Relaxed structures: I4/mmm TiGa3(112) on I4/mmm MoSi2(001)

2 cells of TiGa3(112) on 5 of MoSi2(001), with [3-1-1] along [120]; the film is strained by −0.8% and −4.7% in the plane and +1.3% along its normal. The learned potential PET-MAD placed the film on the substrate, for up to three pairs of terminations. DFT then relaxed up to 6 Å on each side of the interface, with the rest of the substrate held and the rest of the film rigid, and the same atoms of each slab alone.

The interface (36 Ga, 15 Mo, 30 Si and 12 Ti atoms), relaxed in r2SCAN+rVV10:
93
Lattice="3.1979 6.3958 0 -6.3958 3.1979 0 0 0 38.4" pbc="T T F"
Si -1.597 1.596 7.245
Si -4.794 4.794 7.245
Si -1.597 4.794 7.245
Si 1.601 4.794 7.245
Si -1.596 7.992 7.245
Mo -3.198 3.196 8.485
Mo 0 3.196 8.485
Mo -3.198 6.394 8.485
Mo 0 6.394 8.485
Mo 3.198 6.394 8.485
Si -1.599 1.598 9.741
Si -4.796 4.795 9.741
Si -1.599 4.795 9.741
Si 1.599 4.795 9.741
Si -1.598 7.993 9.741
Si 0 0 11.044
Si -3.198 3.198 11.044
Si 0 3.198 11.044
Si -3.198 6.396 11.044
Si 0 6.396 11.044
Mo -1.599 1.599 12.316
Mo -4.797 4.797 12.316
Mo -1.599 4.797 12.316
Mo 1.599 4.797 12.316
Mo -1.599 7.995 12.316
Si -3.199 3.198 13.606
Si -0.003 3.193 13.609
Si -3.201 6.393 13.613
Si -0.001 6.391 13.616
Si 3.192 6.396 13.615
Si -1.624 1.591 14.928
Si -4.806 4.786 14.919
Si -1.596 4.798 14.916
Si 1.603 4.788 14.93
Si -1.61 7.99 14.918
Mo -3.207 3.215 16.184
Mo -0.006 3.176 16.201
Mo -3.191 6.387 16.222
Mo -0.006 6.375 16.238
Mo 3.173 6.396 16.244
Si -1.627 4.72 17.424
Si 1.547 4.748 17.427
Si -4.814 4.822 17.411
Si -1.571 8.001 17.401
Si -1.622 1.61 17.451
Ga -5.72 3.623 19.384
Ga 0.979 3.373 19.483
Ti -3.332 4.639 19.468
Ti 1.452 6.288 19.461
Ga -3.016 7.329 19.476
Ga -0.901 5.476 19.596
Ga -1.402 2.632 19.698
Ga -0.568 8.22 19.665
Ti 0.186 1.921 21.78
Ga 0.582 4.723 21.827
Ga -3.82 5.921 21.797
Ga -3.404 8.719 21.771
Ga -4.233 3.13 21.863
Ga -1.826 3.945 21.882
Ti -1.418 6.717 21.869
Ga 1.01 7.466 21.859
Ga -0.656 0.406 24.112
Ti -2.654 2.413 24.11
Ga -0.244 3.183 24.125
Ga -4.651 4.428 24.124
Ga -2.261 5.221 24.126
Ga 0.151 5.996 24.129
Ti -4.247 7.207 24.102
Ga -1.851 8.011 24.132
Ga -1.084 1.716 26.4
Ti -5.486 2.914 26.399
Ga -3.09 3.716 26.397
Ti -0.69 4.513 26.399
Ga 1.707 5.315 26.397
Ga -5.088 5.713 26.399
Ga -2.683 6.513 26.4
Ga -0.291 7.312 26.399
Ga -3.908 2.211 28.694
Ga -1.523 3.005 28.689
Ga 0.889 3.81 28.694
Ga -5.889 4.135 28.662
Ga -1.092 5.734 28.662
Ga -3.122 7.802 28.689
Ti -3.528 5.042 28.752
Ti 1.268 6.641 28.752
Ti 0.063 2.27 30.819
Ti -1.535 7.067 30.819
Ga -4.394 3.527 31.006
Ga -1.927 4.355 30.999
Ga 0.403 5.126 31.006
Ga 2.87 5.954 30.999
Ga -2.424 1.74 31.16
Ga -4.023 6.537 31.16

The strained slab of I4/mmm TiGa3(112) alone (36 Ga and 12 Ti atoms), relaxed in r2SCAN+rVV10:
48
Lattice="3.1979 6.3958 0 -6.3958 3.1979 0 0 0 25.6" pbc="T T F"
Ga -5.786 3.669 6.784
Ga -0.99 5.268 6.784
Ga -1.459 2.571 7.024
Ga 1.004 3.392 7.025
Ga -3.058 7.368 7.024
Ga -0.595 8.189 7.025
Ti -3.445 4.64 7.28
Ti 1.352 6.239 7.28
Ti 0.144 1.867 9.259
Ti -1.455 6.664 9.259
Ga -2.298 1.2 9.407
Ga -4.276 3.11 9.351
Ga -1.862 3.915 9.351
Ga 0.521 4.709 9.351
Ga -3.897 5.997 9.407
Ga -3.461 8.712 9.351
Ga -0.705 0.393 11.645
Ga -0.296 3.191 11.623
Ga -4.687 4.396 11.645
Ga -2.304 5.19 11.645
Ga 0.11 5.995 11.645
Ga -1.895 7.988 11.623
Ti -2.699 2.405 11.685
Ti -4.298 7.202 11.685
Ga -1.128 1.705 13.937
Ti -5.531 2.903 13.937
Ga -3.134 3.705 13.935
Ti -0.734 4.502 13.937
Ga 1.663 5.304 13.935
Ga -5.132 5.702 13.937
Ga -2.727 6.502 13.937
Ga -0.335 7.301 13.937
Ga 0.462 0.926 16.199
Ga -3.952 2.2 16.231
Ga -1.567 2.993 16.227
Ga 0.844 3.799 16.231
Ga -1.137 5.723 16.199
Ga -3.166 7.79 16.227
Ti -3.573 5.031 16.289
Ti 1.224 6.63 16.289
Ti 0.019 2.259 18.357
Ti -1.58 7.056 18.357
Ga -4.439 3.516 18.543
Ga -1.972 4.344 18.536
Ga 0.358 5.115 18.543
Ga 2.825 5.943 18.536
Ga -2.469 1.729 18.698
Ga -4.068 6.526 18.698
